Relaxed point defects in Cd4Mg3S7 (P63)

Each is one defect in a periodic cell, named by the atoms that it adds and removes. Nearby atoms may have rearranged, and its site needn't be the most stable one. Unless it was free, the lattice is the bulk crystal's, which may come from another functional.

S in place of one Mg atom (Cd16Mg11S29, charge -1, atomic moments summing to 0.6 μB), loosely relaxed in r2SCAN:
56
Lattice="5.4239 -9.3945 0 -5.4239 -9.3945 0 0 0 -13.2908" pbc="T T T"
Cd 0.213 -12.414 -13.249
S -2.82 -13.844 -12.782
S 0.625 -8.56 -10.901
S -2.452 -5.703 -10.901
S -0.88 -16.447 -10.771
S 3.768 -11.164 -10.785
S -3.06 -9.808 -10.771
S 0.028 -12.487 -10.72
Mg -1.641 -14.195 -10.14
Mg 2.308 -12.947 -9.964
Mg -0.8 -10.308 -9.985
Cd 2.966 -8.885 -9.984
Cd -3.933 -7.548 -9.977
S 1.408 -4.488 -10.028
Cd -0.211 -6.378 -9.945
Cd 0.688 -2.103 -9.913
S -1.526 -14.282 -7.59
S 2.345 -13.033 -7.517
S -0.725 -10.257 -7.534
S 2.978 -8.913 -7.428
S -3.878 -7.55 -7.424
S -0.126 -6.358 -7.362
S 0.748 -2.171 -7.345
Mg 1.504 -4.508 -7.179
Cd -0.834 -16.498 -6.638
Cd -0.004 -12.534 -6.628
Cd 3.811 -11.166 -6.588
Cd -3.048 -9.805 -6.592
Mg 0.709 -8.504 -6.631
Mg -2.366 -5.802 -6.64
S 1.554 -4.557 -4.471
S 0.678 -8.588 -4.207
S -2.397 -5.73 -4.216
S -0.838 -16.487 -4.079
S -0.046 -12.556 -4.063
S 3.82 -11.245 -4.05
S -3.054 -9.878 -4.052
Mg -1.7 -14.284 -3.484
Mg 2.271 -12.991 -3.339
Mg -0.77 -10.324 -3.322
Cd 3.024 -8.95 -3.314
Cd -3.871 -7.587 -3.32
Cd -0.022 -6.249 -3.331
Cd 0.808 -2.413 -3.339
S -1.373 -14.244 -0.935
S 2.439 -13.073 -0.911
S -0.672 -10.252 -0.89
S -0.038 -6.302 -0.854
S 3.016 -8.988 -0.768
S -3.83 -7.579 -0.779
S 0.923 -2.417 -0.793
Cd 4.01 -11.256 -0.054
Cd -3.058 -9.909 -0.053
Mg 0.716 -8.408 -0.076
Mg -2.231 -5.853 -0.07
Cd -0.772 -16.634 -0.006

S in place of one Cd atom (Cd15Mg12S29, charge +2), loosely relaxed in r2SCAN:
56
Lattice="5.4239 -9.3945 0 -5.4239 -9.3945 0 0 0 -13.2908" pbc="T T T"
Cd -0.698 -16.54 -13.267
S 3.74 -11.262 -13.255
Cd -0.209 -12.481 -13.209
Mg -2.195 -5.847 -13.241
S 3.728 -11.263 -11.189
S 0.641 -8.567 -10.857
S 1.608 -4.591 -10.859
S -3.033 -9.816 -10.778
S -2.34 -5.744 -10.836
S -0.776 -16.494 -10.742
S -0.074 -12.534 -10.7
Mg 2.175 -13.08 -9.998
Cd 2.955 -8.752 -9.959
Cd 0.985 -2.33 -10.012
Mg -1.57 -14.322 -9.928
Mg -0.787 -10.312 -9.917
Cd -3.847 -7.584 -9.883
Cd -0.038 -6.287 -9.882
S 2.346 -13.045 -7.58
S -1.636 -14.284 -7.499
S -0.715 -10.255 -7.492
S 3.017 -8.968 -7.464
S 0.759 -2.304 -7.509
S -3.834 -7.544 -7.363
S -0.01 -6.269 -7.357
Cd -3.089 -9.869 -6.652
Mg 1.527 -4.489 -6.658
Cd -0.813 -16.533 -6.637
Cd 0.015 -12.539 -6.627
Cd 3.844 -11.221 -6.638
Mg 0.743 -8.494 -6.634
Mg -2.304 -5.781 -6.621
S 0.718 -8.562 -4.182
S -2.333 -5.672 -4.155
S 1.644 -4.497 -4.212
S -0.806 -16.507 -4.082
S 3.883 -11.213 -4.087
S -3.027 -9.86 -4.104
S 0.038 -12.544 -4.047
Mg -1.531 -14.299 -3.366
Mg 2.34 -12.908 -3.366
Mg -0.753 -10.325 -3.37
Cd -3.836 -7.577 -3.391
Cd 0.017 -6.258 -3.371
Cd 3.066 -8.951 -3.342
Cd 0.83 -2.282 -3.297
S -1.594 -14.35 -0.895
S -0.701 -10.243 -0.911
S -3.776 -7.472 -0.819
S 0.027 -6.269 -0.796
S 2.411 -12.83 -0.674
S 3.02 -8.99 -0.709
S 0.907 -2.344 -0.742
Cd -3.049 -9.781 -0.038
Mg 0.692 -8.476 0
Mg 1.583 -4.569 -0.012

S in place of one Cd atom (Cd15Mg12S29, charge +1, atomic moments summing to 0.7 μB), loosely relaxed in r2SCAN:
56
Lattice="5.4239 -9.3945 0 -5.4239 -9.3945 0 0 0 -13.2908" pbc="T T T"
Cd -0.703 -16.495 -13.288
Cd -0.166 -12.454 -13.235
Mg -2.191 -5.89 -13.214
S 3.481 -11.334 -13.091
S 3.714 -11.368 -10.987
S 0.649 -8.581 -10.877
S 1.618 -4.593 -10.876
S -3.042 -9.858 -10.782
S -2.34 -5.773 -10.804
S -0.788 -16.513 -10.739
S -0.071 -12.546 -10.704
Cd 0.875 -2.341 -10.066
Mg 2.163 -13.107 -9.95
Cd 2.985 -8.873 -10.02
Mg -1.571 -14.331 -9.945
Mg -0.789 -10.324 -9.942
Cd -3.859 -7.624 -9.912
Cd -0.011 -6.301 -9.908
S -1.634 -14.271 -7.51
S 2.343 -13.058 -7.534
S -0.706 -10.254 -7.509
S 3.029 -8.972 -7.49
S 0.757 -2.305 -7.525
S -3.825 -7.553 -7.381
S -0.003 -6.264 -7.372
Cd -0.807 -16.529 -6.668
Cd -3.083 -9.878 -6.667
Mg 0.758 -8.489 -6.663
Mg 1.529 -4.481 -6.667
Cd 0.012 -12.532 -6.609
Cd 3.85 -11.216 -6.616
Mg -2.298 -5.797 -6.614
S 0.725 -8.548 -4.221
S -2.325 -5.667 -4.153
S 1.649 -4.485 -4.226
S -0.782 -16.474 -4.123
S 3.872 -11.197 -4.074
S -3.012 -9.855 -4.121
S 0.053 -12.524 -4.035
Mg -1.526 -14.282 -3.362
Mg -0.736 -10.298 -3.358
Cd -3.831 -7.578 -3.375
Cd 0.031 -6.255 -3.365
Mg 2.355 -12.91 -3.318
Cd 3.078 -8.904 -3.32
Cd 0.829 -2.268 -3.27
S -1.589 -14.289 -0.906
S -0.655 -10.193 -0.908
S 3.043 -8.803 -0.785
S -3.768 -7.489 -0.812
S 0.027 -6.224 -0.799
S 0.891 -2.303 -0.759
S 2.364 -12.989 -0.616
Cd -3.039 -9.815 -0.061
Mg 0.773 -8.42 -0.033
Mg 1.581 -4.499 -0.041

S in place of one Cd atom (Cd15Mg12S29, charge +3, atomic moments summing to 0.7 μB), loosely relaxed in r2SCAN:
56
Lattice="5.4239 -9.3945 0 -5.4239 -9.3945 0 0 0 -13.2908" pbc="T T T"
Mg 1.584 -4.602 -13.269
Cd -0.554 -16.377 -13.167
Cd -0.239 -12.463 -13.173
S 3.682 -11.198 -13.21
Mg 0.623 -8.549 -13.229
Mg -2.133 -5.838 -13.236
S 3.678 -11.214 -11.117
S -3.056 -9.806 -10.768
S 0.611 -8.555 -10.827
S -2.359 -5.733 -10.848
S 1.587 -4.578 -10.847
S -0.806 -16.505 -10.708
S -0.1 -12.532 -10.684
Mg 2.151 -13.079 -9.993
Cd 0.965 -2.32 -9.999
Mg -1.596 -14.317 -9.911
Mg -0.81 -10.31 -9.901
Cd 2.924 -8.785 -9.933
Cd -3.851 -7.57 -9.868
Cd -0.065 -6.264 -9.866
S 2.336 -13.054 -7.582
S -1.639 -14.28 -7.489
S -0.716 -10.251 -7.483
S 0.775 -2.304 -7.504
S 3.019 -8.954 -7.431
S -3.827 -7.535 -7.353
S -0.009 -6.26 -7.349
Cd 3.85 -11.233 -6.706
Cd -3.087 -9.859 -6.67
Mg 1.53 -4.489 -6.657
Cd -0.797 -16.513 -6.645
Cd 0.01 -12.535 -6.642
Mg 0.729 -8.484 -6.642
Mg -2.295 -5.776 -6.617
S 0.707 -8.562 -4.176
S 1.658 -4.513 -4.207
S -0.791 -16.503 -4.067
S 0.038 -12.548 -4.059
S 3.896 -11.255 -4.141
S -3.014 -9.848 -4.12
S -2.318 -5.672 -4.145
Cd 3.086 -8.982 -3.622
Mg -1.521 -14.294 -3.372
Mg 2.33 -12.911 -3.418
Mg -0.753 -10.341 -3.394
Cd -3.819 -7.574 -3.421
Cd 0.026 -6.253 -3.368
Cd 0.845 -2.277 -3.405
S -1.598 -14.337 -0.9
S -0.754 -10.261 -0.93
S -3.741 -7.43 -0.846
S 0.084 -6.328 -0.793
S 0.987 -2.333 -0.828
S 2.412 -12.734 -0.649
S 3.067 -9.37 -0.606
Cd -3.059 -9.724 -0.004

Mg in place of one S atom (Cd16Mg13S27, charge +2), relaxed in r2SCAN:
56
Lattice="5.4239 -9.3945 0 -5.4239 -9.3945 0 0 0 -13.2908" pbc="T T T"
Cd -0.01 -12.504 -13.202
Mg -2.281 -5.933 -13.226
Mg 0.914 -8.458 -13.128
Mg 1.387 -4.417 -13.14
Mg 5.357 -9.44 -12.192
S -0.834 -16.673 -10.817
S -3.226 -9.835 -10.824
S -2.252 -5.703 -10.793
S -0.064 -12.591 -10.672
S 0.866 -8.716 -10.713
S 1.461 -4.363 -10.718
Mg -1.69 -14.358 -9.974
Mg -0.85 -10.327 -9.962
Cd 3.296 -9.582 -9.925
Cd -3.826 -7.486 -9.898
Cd 0.12 -6.383 -9.905
Cd 0.144 -2.134 -9.934
Mg 2.134 -13.164 -9.799
S -1.686 -14.357 -7.537
S -0.781 -10.269 -7.526
S 2.326 -13.081 -7.408
S 3.019 -9.043 -7.399
S -3.878 -7.587 -7.384
S -0.023 -6.326 -7.366
S 0.712 -2.335 -7.401
Cd -0.088 -12.567 -6.687
Mg 0.737 -8.541 -6.666
Mg 1.485 -4.536 -6.657
Cd -0.849 -16.575 -6.632
Cd -3.13 -9.9 -6.632
Mg -2.306 -5.884 -6.618
Cd 3.844 -11.232 -6.463
S 0.73 -8.561 -4.19
S -2.329 -5.827 -4.168
S 1.563 -4.529 -4.179
S -0.057 -12.547 -4.123
S -0.802 -16.462 -4.048
S -3.016 -9.866 -4.048
S 3.798 -11.276 -3.827
Mg -1.602 -14.261 -3.354
Mg 2.176 -13.135 -3.411
Mg -0.712 -10.325 -3.371
Cd 3.049 -8.851 -3.285
Cd -3.876 -7.619 -3.274
Cd -0.006 -6.309 -3.251
Cd 0.88 -2.295 -3.269
Cd 3.685 -11.386 -1.037
S -1.8 -14.051 -0.887
S 2.179 -13.306 -0.929
S -0.442 -10.209 -0.908
S -3.919 -7.657 -0.661
S 0.031 -6.298 -0.669
S 3.241 -8.939 -0.593
S 0.745 -2.122 -0.583
Cd -0.826 -16.128 -0.062
Cd -2.703 -9.845 -0.058

Mg in place of one S atom (Cd16Mg13S27, charge +4), relaxed in r2SCAN:
56
Lattice="5.4239 -9.3945 0 -5.4239 -9.3945 0 0 0 -13.2908" pbc="T T T"
Cd -0.803 -16.434 -13.266
Cd 0.102 -12.443 -13.225
Cd -3.03 -10.035 -13.245
Mg 0.649 -8.385 -13.226
Mg -0.795 -3.997 -12.522
S -2.13 -5.641 -10.969
S 4.009 -11.358 -10.928
S 0.764 -8.616 -10.804
S -0.739 -16.537 -10.726
S 0.129 -12.571 -10.684
S -2.906 -9.88 -10.713
Cd -3.764 -7.595 -10.013
Mg 2.415 -12.945 -9.89
Mg -0.655 -10.41 -9.88
Cd 3.108 -8.987 -9.93
Mg -0.981 -14.413 -9.665
Cd -0.301 -6.735 -9.613
Cd 0.702 -1.74 -9.609
S 2.412 -13.09 -7.49
S -0.629 -10.238 -7.48
S -3.721 -7.555 -7.485
S -1.586 -14.274 -7.386
S 3.106 -8.999 -7.425
S 0.049 -6.261 -7.235
S 0.843 -2.311 -7.232
Cd -0.691 -16.583 -6.688
Cd 0.105 -12.492 -6.573
Cd -2.953 -9.821 -6.579
Mg 0.84 -8.52 -6.594
Cd 3.846 -11.244 -6.501
Mg -2.289 -5.811 -6.536
Mg 1.605 -4.512 -6.493
S -0.731 -16.51 -4.169
S 0.698 -8.57 -4.167
S -2.39 -5.738 -4.095
S 0.126 -12.49 -4.038
S 3.823 -11.194 -3.955
S -2.944 -9.899 -4.044
S 1.677 -4.54 -3.915
Mg -1.291 -14.31 -3.395
Cd 3.066 -8.836 -3.398
Cd -0.106 -6.368 -3.368
Cd 0.774 -2.163 -3.367
Mg -0.688 -10.346 -3.259
Cd -3.856 -7.674 -3.337
Mg 2.356 -12.978 -3.222
Mg 1.686 -4.561 -1.358
S -1.422 -14.206 -0.928
S -0.677 -10.216 -0.812
S 2.882 -8.644 -0.839
S -3.969 -7.829 -0.782
S 2.5 -13.079 -0.716
S -0.075 -6.103 -0.636
S 0.698 -2.455 -0.628
Cd 3.751 -10.81 -0.289
Mg -2.529 -6.084 -0.174

Mg in place of one S atom (Cd16Mg13S27, charge -2), relaxed in r2SCAN:
56
Lattice="5.4239 -9.3945 0 -5.4239 -9.3945 0 0 0 -13.2908" pbc="T T T"
Mg -2.3 -5.822 -13.271
Cd 0.02 -12.589 -13.213
Cd -3.105 -9.968 -13.186
Cd -0.841 -16.638 -13.149
Cd 3.642 -11.535 -12.758
S 0.21 -8.496 -10.998
S 1.79 -4.681 -10.904
S -2.327 -5.529 -10.832
S 0 -12.601 -10.656
S -0.791 -16.782 -10.565
S -3.279 -9.944 -10.635
Cd 2.394 -9.845 -10.574
Cd 0.089 -2.655 -10.533
Mg 2.548 -12.573 -10.111
Cd -3.691 -7.491 -10.095
Mg -1.437 -14.481 -9.951
Mg -0.964 -10.4 -10.007
Cd 0.003 -6.201 -9.983
Mg 4.776 -9.734 -9.13
S 2.406 -13 -7.585
S -0.643 -10.157 -7.557
S -1.603 -14.231 -7.504
S -3.804 -7.522 -7.466
S 0.073 -6.199 -7.406
S 0.783 -2.093 -7.406
S 3.227 -8.887 -7.29
Cd 0.069 -12.466 -6.73
Mg 0.887 -8.433 -6.706
Mg -2.262 -5.77 -6.742
Mg 1.548 -4.329 -6.718
Cd -2.98 -9.79 -6.58
Cd -0.71 -16.403 -6.507
Cd 3.849 -11.234 -6.445
S -2.313 -5.73 -4.288
S 1.686 -4.487 -4.253
S -0.003 -12.514 -4.15
S 0.741 -8.554 -4.237
S -0.734 -16.464 -3.979
S 3.843 -11.236 -3.953
S -2.998 -9.795 -4.037
Mg 2.278 -13.014 -3.372
Cd 0.029 -6.236 -3.395
Mg -1.506 -14.265 -3.28
Mg -0.722 -10.31 -3.333
Cd 0.853 -2.272 -3.26
Cd 3.075 -8.906 -3.198
Cd -3.779 -7.521 -3.182
S 2.208 -13.243 -1.004
S -0.749 -10.323 -0.893
S -1.609 -14.374 -0.841
S -0.028 -6.272 -0.843
S 0.753 -2.37 -0.757
S 2.993 -9.044 -0.68
S -3.831 -7.622 -0.644
Mg 0.681 -8.505 -0.083
Mg 1.551 -4.554 -0.032

Mg in place of one S atom (Cd16Mg13S27, charge -4), relaxed in r2SCAN:
56
Lattice="5.4239 -9.3945 0 -5.4239 -9.3945 0 0 0 -13.2908" pbc="T T T"
Cd 0.09 -12.496 -13.232
Mg -2.342 -5.754 -13.216
Cd 3.547 -11.428 -11.819
S 1.818 -4.855 -11.058
S -0.555 -16.105 -10.866
S 0.718 -8.378 -10.87
Cd 0.708 -2.497 -10.917
S -2.793 -9.926 -10.772
S -2.414 -5.811 -10.774
S -0.025 -12.444 -10.678
Cd 3.324 -8.853 -10.745
Mg -0.553 -10.2 -9.987
Cd -3.882 -7.811 -10.043
Cd -0.067 -6.142 -9.981
Mg -1.519 -14.154 -9.926
Mg 2.297 -12.988 -9.906
Mg 4.347 -10.773 -9.208
S -1.76 -14.271 -7.503
S -0.678 -10.188 -7.529
S 2.121 -13.257 -7.406
S 3.057 -9.057 -7.422
S -3.874 -7.665 -7.44
S -0.051 -6.259 -7.392
S 0.597 -2.277 -7.44
Cd -0.857 -16.574 -6.7
Cd -3.109 -9.981 -6.684
Mg 0.83 -8.469 -6.693
Mg 1.413 -4.428 -6.687
Cd -0.147 -12.509 -6.61
Mg -2.376 -5.938 -6.64
Cd 3.624 -11.378 -6.416
S 0.689 -8.558 -4.24
S -2.358 -5.708 -4.205
S 1.62 -4.533 -4.245
S -0.785 -16.482 -4.118
S -3.018 -9.85 -4.105
S -0.006 -12.506 -4.048
S 3.792 -11.237 -3.939
Mg -1.54 -14.288 -3.39
Mg -0.757 -10.291 -3.315
Cd -3.842 -7.584 -3.288
Cd -0.027 -6.28 -3.342
Mg 2.274 -12.996 -3.2
Cd 3.034 -8.885 -3.187
Cd 0.813 -2.285 -3.241
S -1.585 -14.189 -0.977
S -0.646 -10.203 -0.895
S 2.381 -13.026 -0.805
S -3.794 -7.563 -0.752
S -0.064 -6.24 -0.798
S 3.048 -8.921 -0.68
S 0.776 -2.312 -0.743
Mg 1.563 -4.514 -0.153
Cd -0.798 -16.452 -0.076
Cd -3.045 -9.906 -0.006
Mg 0.782 -8.413 -0.001

Mg in place of one S atom (Cd16Mg13S27, charge +3, atomic moments summing to 0.4 μB), relaxed in r2SCAN:
56
Lattice="5.4239 -9.3945 0 -5.4239 -9.3945 0 0 0 -13.2908" pbc="T T T"
Cd -0.781 -16.472 -13.257
Cd 0.115 -12.436 -13.238
Cd -3.018 -10.021 -13.204
Mg 0.687 -8.376 -13.189
Mg -0.617 -4.035 -12.295
S 3.939 -11.337 -10.871
S -2.222 -5.669 -10.944
S 0.756 -8.464 -10.757
S -0.751 -16.502 -10.715
S 0.05 -12.501 -10.689
S -3.004 -9.987 -10.674
Cd -3.79 -7.678 -9.979
Mg 2.326 -12.958 -9.923
Mg -0.692 -10.287 -9.907
Cd 3.112 -8.979 -9.929
Cd 0.012 -6.238 -9.77
Cd 0.838 -2.403 -9.804
Mg -1.127 -14.351 -9.726
S 2.396 -13.092 -7.511
S -0.639 -10.238 -7.488
S -3.736 -7.564 -7.454
S -1.597 -14.27 -7.392
S 3.087 -8.985 -7.412
S 0.068 -6.231 -7.262
S 0.851 -2.357 -7.289
Cd -0.701 -16.574 -6.69
Cd 0.098 -12.49 -6.588
Cd 3.876 -11.246 -6.581
Cd -2.992 -9.857 -6.635
Mg 0.812 -8.494 -6.626
Mg -2.27 -5.815 -6.58
Mg 1.601 -4.513 -6.447
S -0.742 -16.514 -4.155
S 0.694 -8.557 -4.18
S -2.96 -9.907 -4.073
S -2.383 -5.732 -4.125
S 0.114 -12.489 -4.041
S 3.825 -11.21 -4.018
S 1.677 -4.532 -3.874
Mg -1.294 -14.313 -3.37
Cd 3.062 -8.874 -3.4
Mg -0.701 -10.331 -3.27
Cd -3.845 -7.669 -3.35
Cd -0.112 -6.363 -3.338
Cd 0.755 -2.149 -3.318
Mg 2.356 -12.974 -3.23
Mg 1.693 -4.552 -1.311
S -1.412 -14.227 -0.908
S -0.664 -10.191 -0.816
S 2.909 -8.696 -0.839
S -3.924 -7.804 -0.789
S 2.493 -13.079 -0.74
S -0.062 -6.105 -0.62
S 0.702 -2.443 -0.614
Cd 3.72 -10.875 -0.169
Mg -2.514 -6.032 -0.123

Mg in place of one S atom (Cd16Mg13S27, charge +1, atomic moments summing to 0.5 μB), loosely relaxed in r2SCAN:
56
Lattice="5.4239 -9.3945 0 -5.4239 -9.3945 0 0 0 -13.2908" pbc="T T T"
Cd -0.018 -12.497 -13.187
Mg -2.311 -6.014 -13.204
Mg 0.985 -8.413 -13.128
Mg 1.334 -4.372 -13.135
Mg -5.386 -9.35 -12.377
S -0.819 -16.674 -10.816
S -3.214 -9.827 -10.825
S -2.249 -5.69 -10.783
S -0.043 -12.581 -10.652
S 0.863 -8.707 -10.717
S 1.487 -4.363 -10.715
Mg -1.661 -14.373 -9.974
Mg -0.861 -10.319 -9.968
Cd 3.309 -9.616 -9.987
Cd 0.167 -2.11 -9.964
Cd -3.826 -7.482 -9.886
Cd 0.126 -6.372 -9.912
Mg 2.227 -13.052 -9.849
S -1.693 -14.364 -7.533
S -0.78 -10.26 -7.526
S 2.335 -13.085 -7.438
S 3.022 -9.046 -7.439
S -3.875 -7.594 -7.363
S -0.02 -6.321 -7.364
S 0.706 -2.326 -7.413
Cd -0.075 -12.572 -6.719
Mg 0.755 -8.538 -6.676
Mg 1.478 -4.519 -6.657
Cd -0.856 -16.592 -6.623
Cd -3.131 -9.914 -6.601
Mg -2.309 -5.88 -6.621
Cd 3.836 -11.229 -6.44
S -0.062 -12.553 -4.154
S 0.743 -8.557 -4.202
S -2.342 -5.851 -4.171
S 1.544 -4.506 -4.18
S -0.82 -16.467 -4.037
S -3.023 -9.89 -4.017
S 3.767 -11.297 -3.839
Mg -1.62 -14.249 -3.351
Mg 2.165 -13.153 -3.405
Mg -0.694 -10.329 -3.373
Cd 3.053 -8.889 -3.226
Cd -3.895 -7.635 -3.233
Cd -0.006 -6.308 -3.25
Cd 0.818 -2.288 -3.197
S 2.05 -13.491 -0.962
S -1.876 -13.929 -0.907
S -0.286 -10.194 -0.938
Cd 3.51 -11.459 -0.842
S 0.014 -6.286 -0.662
S 3.299 -8.872 -0.59
S -3.926 -7.762 -0.62
S 0.675 -2.09 -0.555
Cd -0.827 -16.007 -0.08
Cd -2.601 -9.99 -0.096

Mg in place of one S atom (Cd16Mg13S27, charge -1, atomic moments summing to 0.4 μB), relaxed in r2SCAN:
56
Lattice="5.4239 -9.3945 0 -5.4239 -9.3945 0 0 0 -13.2908" pbc="T T T"
Cd -0.803 -16.629 -13.153
Cd 0.01 -12.578 -13.238
Cd -3.089 -9.904 -13.187
Cd 3.828 -11.414 -12.749
S 0.162 -8.521 -10.974
S 1.776 -4.726 -10.907
S -2.282 -5.457 -10.845
S -0.083 -12.613 -10.672
S -0.775 -16.797 -10.569
S -3.333 -9.864 -10.62
Cd 0.189 -2.673 -10.619
Cd 2.301 -9.887 -10.472
Cd -3.667 -7.38 -10.072
Mg 2.373 -12.638 -10.025
Mg -1.033 -10.416 -9.972
Mg -1.464 -14.511 -9.925
Cd 0.006 -6.238 -9.938
Mg 4.935 -9.647 -9.247
S 2.388 -13.025 -7.554
S 0.734 -2.115 -7.558
S -1.624 -14.242 -7.491
S -0.659 -10.196 -7.54
S 3.206 -8.918 -7.455
S -3.833 -7.525 -7.459
S 0.045 -6.226 -7.38
Cd 0.052 -12.495 -6.67
Mg 0.884 -8.464 -6.707
Mg -2.285 -5.791 -6.679
Mg 1.518 -4.339 -6.741
Cd -3.025 -9.824 -6.63
Cd -0.773 -16.447 -6.526
Cd 3.84 -11.208 -6.487
S 1.671 -4.478 -4.276
S 0.769 -8.573 -4.234
S -2.326 -5.718 -4.225
S 0.022 -12.535 -4.097
S -3.001 -9.817 -4.087
S -0.774 -16.505 -3.995
S 3.86 -11.232 -3.988
Cd 0.04 -6.254 -3.411
Mg -1.521 -14.286 -3.312
Mg 2.31 -12.985 -3.291
Mg -0.728 -10.316 -3.343
Cd 0.855 -2.273 -3.267
Cd -3.805 -7.554 -3.229
Cd 3.075 -8.949 -3.147
S -1.574 -14.385 -0.862
S 2.32 -13.082 -0.876
S -0.75 -10.309 -0.895
S 0.003 -6.276 -0.849
S 0.82 -2.36 -0.759
S -3.807 -7.57 -0.676
S 3.014 -9.066 -0.606
Mg 0.677 -8.505 -0.059
Mg -2.264 -5.781 -0.002
Mg 1.589 -4.571 -0.049

Cd in place of one S atom (Cd17Mg12S27, charge +2), relaxed in r2SCAN:
56
Lattice="5.4239 -9.3945 0 -5.4239 -9.3945 0 0 0 -13.2908" pbc="T T T"
Cd 0.041 -12.531 -13.279
Mg 0.795 -8.5 -13.268
Cd 1.113 -4.249 -11.655
S 0.702 -8.5 -10.818
S -2.318 -5.735 -10.841
S -0.827 -16.503 -10.739
S -0.006 -12.516 -10.717
S 3.849 -11.248 -10.74
S -3.038 -9.909 -10.731
Mg 2.306 -12.983 -9.963
Cd -3.848 -7.6 -9.987
Mg -0.745 -10.297 -9.947
Cd 3.036 -8.962 -9.938
Cd -0.04 -6.272 -9.862
Mg -1.283 -14.342 -9.816
Cd 0.706 -2.061 -9.71
S 2.345 -13.084 -7.531
S -0.694 -10.244 -7.519
S -1.651 -14.287 -7.446
S 3.046 -8.966 -7.41
S -3.812 -7.582 -7.445
S 0.034 -6.246 -7.338
S 0.815 -2.333 -7.249
Cd -0.758 -16.562 -6.656
Mg 0.774 -8.503 -6.662
Mg -2.307 -5.826 -6.663
Cd 0.033 -12.513 -6.641
Cd 3.808 -11.234 -6.594
Cd -3.017 -9.832 -6.596
Mg 1.554 -4.53 -6.501
S 0.73 -8.636 -4.221
S -2.37 -5.754 -4.219
S -0.762 -16.569 -4.115
S 0.06 -12.55 -4.093
S 3.831 -11.265 -4.047
S -2.962 -9.878 -4.048
S 1.647 -4.573 -3.954
Mg -1.342 -14.364 -3.363
Cd -0.142 -6.47 -3.367
Mg 2.323 -13.019 -3.295
Mg -0.698 -10.378 -3.291
Cd 3.07 -8.959 -3.303
Cd -3.833 -7.619 -3.295
Cd 0.77 -2.164 -3.337
Mg 1.603 -4.618 -1.436
S -1.525 -14.336 -0.893
S 2.354 -13.126 -0.857
S -0.655 -10.259 -0.85
S 3.05 -8.984 -0.759
S 0.019 -6.288 -0.752
S -3.802 -7.634 -0.748
S 0.845 -2.454 -0.655
Cd -0.757 -16.594 -0.003
Cd 3.832 -11.261 -0.018
Cd -3.007 -9.912 -0.001
Mg -2.302 -5.866 0.001

Cd in place of one S atom (Cd17Mg12S27, charge +4), relaxed in r2SCAN:
56
Lattice="5.4239 -9.3945 0 -5.4239 -9.3945 0 0 0 -13.2908" pbc="T T T"
Cd -0.791 -16.445 -13.284
Cd 0.074 -12.453 -13.237
Cd -3.012 -9.984 -13.246
Mg 0.679 -8.406 -13.235
Cd -0.632 -4.019 -12.409
S 3.995 -11.313 -10.867
S -2.169 -5.674 -10.918
S 0.764 -8.611 -10.809
S -0.745 -16.522 -10.739
S 0.127 -12.566 -10.693
S -2.908 -9.887 -10.712
Cd -3.795 -7.623 -9.993
Mg 2.406 -12.941 -9.886
Mg -0.653 -10.408 -9.889
Cd 3.101 -8.942 -9.912
Mg -0.982 -14.403 -9.675
Cd -0.313 -6.758 -9.589
Cd 0.711 -1.733 -9.58
S 2.397 -13.092 -7.489
S -0.633 -10.237 -7.489
S -3.736 -7.564 -7.472
S -1.59 -14.281 -7.397
S 3.101 -8.996 -7.414
S 0.044 -6.268 -7.218
S 0.842 -2.313 -7.21
Cd -0.699 -16.583 -6.675
Cd 0.09 -12.493 -6.581
Cd -2.948 -9.82 -6.57
Mg 0.838 -8.53 -6.586
Cd 3.835 -11.249 -6.513
Mg -2.302 -5.813 -6.547
Mg 1.607 -4.518 -6.5
S -0.737 -16.517 -4.158
S 0.705 -8.583 -4.163
S 0.105 -12.491 -4.051
S -2.395 -5.73 -4.111
S 3.811 -11.203 -3.972
S -2.945 -9.881 -4.042
S 1.674 -4.536 -3.934
Mg -1.3 -14.315 -3.4
Cd 3.071 -8.853 -3.382
Cd -0.103 -6.366 -3.435
Cd 0.768 -2.154 -3.42
Mg -0.695 -10.347 -3.259
Cd -3.854 -7.656 -3.329
Mg 2.335 -12.977 -3.236
Mg 1.678 -4.553 -1.377
S -1.44 -14.221 -0.936
S -0.669 -10.216 -0.817
S 2.912 -8.685 -0.826
S -3.936 -7.78 -0.776
S 2.451 -13.075 -0.747
S -0.048 -6.147 -0.683
S 0.748 -2.398 -0.69
Cd 3.735 -10.875 -0.265
Mg -2.498 -6.032 -0.15

Cd in place of one S atom (Cd17Mg12S27, charge -2), loosely relaxed in r2SCAN:
56
Lattice="5.4239 -9.3945 0 -5.4239 -9.3945 0 0 0 -13.2908" pbc="T T T"
Cd 0.029 -12.557 -13.277
Cd -3.12 -9.916 -13.254
Mg 0.762 -8.449 -13.289
Mg 1.533 -4.444 -13.271
Mg -2.343 -5.725 -13.22
Cd -0.868 -16.632 -13.149
S 0.405 -8.345 -10.875
S -2.493 -5.467 -10.774
S 1.707 -4.594 -10.826
S -0.234 -12.603 -10.723
Cd 4.119 -11.17 -10.708
S -3.023 -9.806 -10.711
S -0.939 -16.821 -10.622
Mg -1.542 -14.564 -9.956
Mg -0.783 -10.29 -10.017
Cd -3.906 -7.524 -10.016
Cd -0.155 -6.055 -9.931
Mg 1.99 -12.756 -9.801
Cd 2.338 -9.461 -9.657
Cd 1.036 -2.377 -9.68
Cd 4.097 -11.175 -7.756
S -0.578 -10.172 -7.551
S -1.529 -14.297 -7.507
S 2.308 -13.078 -7.407
S -3.728 -7.531 -7.43
S 0.034 -6.207 -7.363
S 3.058 -8.818 -7.197
S 1.144 -2.329 -7.075
Cd -0.656 -16.494 -6.589
Cd -0.008 -12.46 -6.582
Mg -2.252 -5.784 -6.599
Cd -2.88 -9.733 -6.529
Mg 0.791 -8.412 -6.546
Mg 1.682 -4.59 -6.531
S 3.849 -11.245 -4.339
S -2.307 -5.736 -4.163
S 0.67 -8.541 -4.121
S 1.693 -4.591 -4.104
S -0.732 -16.467 -4.034
S -0.026 -12.512 -4.034
S -2.986 -9.778 -3.991
Cd 3.122 -9.028 -3.453
Cd 0.743 -2.266 -3.499
Mg 2.353 -12.91 -3.449
Mg -1.494 -14.312 -3.212
Mg -0.745 -10.309 -3.23
Cd -3.821 -7.525 -3.164
Cd 0.003 -6.259 -3.214
S 2.272 -13.109 -1.023
S 2.973 -8.926 -0.902
S 0.844 -2.325 -0.947
S -1.626 -14.343 -0.782
S -0.705 -10.242 -0.798
S -0.044 -6.214 -0.672
S -3.843 -7.546 -0.622
Cd 3.811 -11.267 -0.007
